Relaxed structures: WCl3Br

In WCl3Br, one Br atom in 6 was replaced by Se, Te or I. All runs used one cell of 30 atoms, in which the atoms and the lattice relaxed.

WCl3Br (C2/m), relaxed in rVV10:
{"group": "C2/m", "cell": {"a": 12.034, "b": 6.694, "c": 8.056, "beta": 130.82}, "sites": [["Br", "4i", 0.1962, 0.5, 0.1813], ["Cl", "4i", 0.219, 0, 0.2024], ["Cl", "8j", 0.0122, 0.2357, 0.2984], ["W", "4g", 0, 0.1994, 0]]}

WCl3Br (C2/m), relaxed in HSE06+D3(BJ):
{"group": "C2/m", "cell": {"a": 11.987, "b": 6.548, "c": 7.952, "beta": 130.56}, "sites": [["Br", "4i", 0.1911, 0.5, 0.1786], ["Cl", "4i", 0.2151, 0, 0.2011], ["Cl", "8j", 0.0102, 0.2352, 0.2949], ["W", "4g", 0, 0.1979, 0]]}

Se substituting for Br in WCl3Br (C2/m), 1 in 6, spin-polarized, relaxed in rVV10:
30
Lattice="-5.2775 0 6.0659 6.6736 0 6.1057 -5.9755 10.0492 -0.0199" pbc="T T T"
Br -4.568 6.689 1.065
Cl -1.389 1.578 1.846
Cl -1.421 5.138 1.815
Cl -3.878 1.582 4.234
Cl -3.901 5.131 4.223
Cl 2.183 1.766 4.291
Cl -3.792 8.283 4.271
Cl -6.875 6.718 4.835
Cl 5.1 0 4.908
Cl -0.9 3.332 4.855
Se -0.703 0 5.01
Br -0.727 6.7 5.004
W 0.643 1.91 6.039
W -5.333 8.139 6.02
W -5.272 1.344 6.071
W 0.675 4.684 6.071
W -5.3 5.366 6.051
W 0.703 8.705 6.091
Br 2.119 0 7.168
Br -3.87 3.36 7.151
Cl -3.675 0 7.265
Cl 2.243 3.353 7.274
Cl -3.732 6.696 7.254
Cl -0.723 4.911 7.901
Cl -0.691 8.471 7.932
Cl -0.635 1.76 7.986
Cl -6.61 8.289 7.966
Cl -3.203 4.918 10.309
Cl -3.18 8.468 10.32
Br -0.029 3.349 11.09

Te substituting for Br in WCl3Br (C2/m), 1 in 6, spin-polarized, relaxed in rVV10:
30
Lattice="-5.2888 0 6.0573 6.735 0 6.1379 -6.0119 10.1223 -0.0403" pbc="T T T"
Br -4.598 6.775 1.065
Cl -1.435 1.591 1.816
Cl -1.405 5.149 1.831
Cl -3.915 1.59 4.215
Cl -3.869 5.135 4.243
Cl 2.229 1.826 4.315
Cl -3.782 8.296 4.274
Cl -6.858 6.7 4.831
Te -0.818 0 4.884
Cl 5.152 0 4.928
Cl -0.846 3.423 4.871
Br -0.688 6.755 5.018
W -5.334 8.12 6.012
W -5.292 1.347 6.063
W 0.678 2.002 6.053
W 0.728 4.752 6.104
W -5.284 5.371 6.064
W 0.72 8.776 6.104
Br 2.097 0 7.151
Br -3.875 3.347 7.163
Cl -3.697 0 7.261
Cl 2.291 3.414 7.317
Cl -3.721 6.709 7.277
Cl -0.682 4.973 7.929
Cl -6.63 8.309 7.946
Cl -0.712 8.531 7.913
Cl -0.618 1.813 7.986
Cl -3.146 4.988 10.341
Cl -3.192 8.532 10.313
Br 0.035 3.368 11.115

I substituting for Br in WCl3Br (C2/m), 1 in 6, relaxed in rVV10:
30
Lattice="-5.3098 0 6.0404 6.8347 0 6.1845 -6.0722 10.1037 -0.0721" pbc="T T T"
Br -4.681 6.772 1.077
Cl -1.516 1.591 1.75
Cl -1.441 5.124 1.807
Cl -3.891 1.586 4.227
Cl 2.262 1.829 4.344
Cl -3.82 5.115 4.272
Cl -3.81 8.275 4.271
Cl -6.836 6.677 4.783
I -0.741 0 4.859
Cl 5.278 0 4.911
Cl -0.763 3.426 4.855
Br -0.616 6.739 4.983
W -5.319 1.334 6.042
W -5.304 8.03 6.037
W 0.768 2.074 6.109
W 0.784 4.743 6.129
W -5.288 5.36 6.057
W 0.753 8.769 6.114
Br 2.123 0 7.219
Br -3.919 3.331 7.189
Cl -3.783 0 7.318
Cl -3.745 6.702 7.322
Cl 2.327 3.402 7.394
Cl -6.744 8.284 7.846
Cl -0.672 1.82 7.918
Cl -0.679 4.979 7.919
Cl -0.753 8.513 7.863
Cl -3.129 8.518 10.34
Cl -3.058 4.989 10.385
Br 0.147 3.364 11.096
